Relaxed surfaces of WZr3Sc4N8 (R-3m)

Miller indices refer to the conventional cell with roughly a = 6.3 Å, c = 15.5 Å. A slab's termination, or an adsorbate's site, needn't be the most stable one. Unless it was free, the lattice is the bulk crystal's, which may come from another functional.

A (01-12) slab (16 N, 8 Sc, 2 W and 6 Zr atoms), relaxed in RPBE with the first 16 atoms held:
32
Lattice="6.393 0 0 0 6.4367 0 0 0 21.8259" pbc="T T F"
W 0 0.087 9.783
Zr 3.197 0.087 9.783
N 1.583 1.691 9.79
N 4.81 1.691 9.79
Sc 0 3.305 9.783
Sc 3.197 3.305 9.783
N 1.583 4.92 9.775
N 4.81 4.92 9.775
N 0 0.119 12.036
N 0 3.326 12.05
N 3.197 0.11 12.051
Sc 1.598 1.718 12.05
Sc 4.795 1.718 12.05
N 3.197 3.317 12.065
Zr 1.598 4.936 12.05
Zr 4.795 4.936 12.05
N 0 0.049 7.457
N 3.197 0.083 7.507
N 0 3.261 7.513
N 3.197 3.259 7.522
Zr 1.574 1.659 7.635
Zr 4.819 1.659 7.635
Sc 1.575 4.903 7.605
Sc 4.818 4.903 7.605
W 3.197 3.427 14.084
Sc 0 0.102 14.226
Zr 0 3.321 14.247
Sc 3.197 0.157 14.274
N 1.638 1.806 14.337
N 4.755 1.806 14.337
N 1.643 4.921 14.388
N 4.75 4.921 14.388

A (01-12) slab (16 N, 8 Sc, 2 W and 6 Zr atoms), relaxed in RPBE with the first 16 atoms held:
32
Lattice="6.393 0 0 0 6.4367 0 0 0 21.8259" pbc="T T F"
N 0 0.049 6.207
N 3.197 0.083 6.257
N 0 3.261 6.263
N 3.197 3.259 6.272
Zr 1.574 1.659 6.385
Zr 4.819 1.659 6.385
Sc 1.575 4.903 6.355
Sc 4.818 4.903 6.355
W 0 0.087 8.533
Zr 3.197 0.087 8.533
N 1.583 1.691 8.54
N 4.81 1.691 8.54
Sc 0 3.305 8.533
Sc 3.197 3.305 8.533
N 1.583 4.92 8.525
N 4.81 4.92 8.525
N 3.197 3.262 10.745
N 0 0.092 10.823
N 3.197 0.129 10.841
Sc 1.599 1.693 10.782
Sc 4.794 1.693 10.782
Zr 1.625 4.918 10.816
Zr 4.768 4.918 10.816
N 0 3.306 10.858
W 3.197 3.451 12.807
Sc 0 0.078 12.984
Sc 3.197 0.172 13.037
Zr 0 3.287 13.012
N 1.629 1.794 13.075
N 4.764 1.794 13.075
N 1.646 4.911 13.141
N 4.747 4.911 13.141

A (01-12) slab with CO added as an adsorbate (1 C, 16 N, 1 O, 8 Sc, 2 W and 6 Zr atoms), relaxed in RPBE with the first 16 atoms held:
34
Lattice="6.393 0 0 0 6.4367 0 0 0 21.8259" pbc="T T F"
N 0 0.049 6.207
N 3.197 0.083 6.257
N 0 3.261 6.263
N 3.197 3.259 6.272
Zr 1.574 1.659 6.385
Zr 4.819 1.659 6.385
Sc 1.575 4.903 6.355
Sc 4.818 4.903 6.355
W 0 0.087 8.533
Zr 3.197 0.087 8.533
N 1.583 1.691 8.54
N 4.81 1.691 8.54
Sc 0 3.305 8.533
Sc 3.197 3.305 8.533
N 1.583 4.92 8.525
N 4.81 4.92 8.525
N 3.197 3.304 10.735
N 0 0.096 10.812
Sc 1.614 1.716 10.829
Sc 4.779 1.716 10.829
Zr 1.626 4.916 10.846
Zr 4.767 4.916 10.846
N 3.197 0.112 10.886
N 0 3.316 10.919
Sc 0 0.117 12.999
Sc 3.196 0.165 13.094
N 1.591 1.744 13.054
N 4.801 1.745 13.054
Zr 0.001 3.305 13.082
W 3.195 3.384 13.06
N 1.577 4.962 13.065
N 4.815 4.961 13.065
C 3.194 3.441 15.027
O 3.193 3.491 16.207
